Relaxed point defects in Ti5Os4 (P-3m1)

Each is one defect in a periodic cell, named by the atoms that it adds and removes. Nearby atoms may have rearranged, and its site needn't be the most stable one. Unless it was free, the lattice is the bulk crystal's, which may come from another functional.

One interstitial O atom (OOs32Ti40), relaxed in r2SCAN with the lattice free:
73
Lattice="8.6651 0 0 0 0.0221 -16.4328 12.9977 7.5818 -16.443" pbc="T T T"
Os 12.983 7.566 -30.166
Os 17.348 7.566 -30.166
Ti 15.166 6.31 -29.34
Ti 19.498 6.394 -29.339
Os 12.977 7.572 -27.36
Os 17.354 7.572 -27.36
Ti 10.833 6.329 -26.43
Ti 15.166 6.279 -26.407
Os 8.657 5.062 -25.541
Os 13.009 5.062 -25.541
Ti 10.833 3.813 -24.649
Ti 12.994 7.58 -24.645
Ti 17.338 7.58 -24.645
Os 10.833 6.326 -23.758
Os 15.166 6.323 -23.752
Ti 8.666 5.065 -22.871
Ti 13 5.065 -22.871
Os 6.5 3.807 -21.928
Os 10.833 3.81 -21.93
Ti 8.667 2.55 -21.107
Ti 12.999 2.55 -21.107
Ti 10.833 6.328 -21.113
Ti 15.166 6.329 -21.111
Ti 13 5.07 -20
Ti 17.332 5.07 -20
Os 10.833 3.811 -19.182
Os 15.166 3.809 -19.18
Ti 8.667 2.55 -18.241
Ti 12.999 2.55 -18.241
Ti 15.166 6.331 -18.243
Ti 19.498 6.336 -18.242
Os 6.5 1.297 -17.35
Os 10.833 1.288 -17.358
Os 13.001 5.072 -17.356
Os 17.33 5.072 -17.356
Ti 10.833 3.819 -16.473
Ti 15.166 3.808 -16.462
Os 8.665 2.556 -15.57
Os 13.001 2.556 -15.57
Os 15.166 6.323 -15.579
Os 19.498 6.374 -15.587
Ti 2.168 1.232 -14.701
Ti 6.5 1.302 -14.663
Ti 13.021 5.079 -14.682
Ti 17.31 5.079 -14.682
Os 10.833 4.044 -13.839
Os 6.5 3.786 -13.719
O 10.833 2.233 -13.076
Ti 8.735 2.521 -12.898
Ti 12.931 2.521 -12.898
Ti 6.5 1.283 -11.783
Ti 8.675 5.041 -11.772
Ti 12.991 5.041 -11.772
Ti 2.168 1.091 -11.594
Os 6.5 3.772 -10.959
Os 10.833 3.856 -10.876
Ti 4.335 2.525 -9.991
Ti 8.666 2.525 -9.991
Os 2.168 1.25 -9.062
Os 6.5 1.267 -9.114
Ti 6.5 3.773 -8.211
Os 4.336 2.525 -7.321
Os 8.665 2.525 -7.321
Ti 2.168 1.267 -6.426
Ti 6.5 1.265 -6.433
Os 0.001 0.007 -5.49
Os 4.335 0.007 -5.49
Ti 6.5 1.267 -3.563
Ti 10.833 1.268 -3.563
Os 4.335 0.009 -2.742
Os 8.666 0.009 -2.742
Ti 4.34 0.01 -0.026
Ti 8.661 0.01 -0.026
